Relaxed crystal structures

Cs2NaCoF6 (Fm-3m), relaxed in r2SCAN+rVV10:
{"group": "Fm-3m", "cell": {"a": 8.613}, "sites": [["Cs", "8c", 0.25, 0.25, 0.25], ["Co", "4a", 0, 0, 0], ["Na", "4b", 0.5, 0.5, 0.5], ["F", "24e", 0.2249, 0, 0]]}

Cs2AgIrF6 (Fm-3m), relaxed in r2SCAN+rVV10:
{"group": "Fm-3m", "cell": {"a": 8.827}, "sites": [["Cs", "8c", 0.25, 0.25, 0.25], ["Ir", "4a", 0, 0, 0], ["Ag", "4b", 0.5, 0.5, 0.5], ["F", "24e", 0.2292, 0, 0]]}

Cs2AgCoF6 (Fm-3m), relaxed in r2SCAN+rVV10:
{"group": "Fm-3m", "cell": {"a": 8.597}, "sites": [["Cs", "8c", 0.25, 0.25, 0.25], ["Co", "4a", 0, 0, 0], ["Ag", "4b", 0.5, 0.5, 0.5], ["F", "24e", 0.2168, 0, 0]]}

Cs2NaCoF6 (Fm-3m), no spin, relaxed in r2SCAN+rVV10:
{"group": "Fm-3m", "cell": {"a": 8.524}, "sites": [["Cs", "8c", 0.25, 0.25, 0.25], ["Co", "4a", 0, 0, 0], ["Na", "4b", 0.5, 0.5, 0.5], ["F", "24e", 0.2186, 0, 0]]}
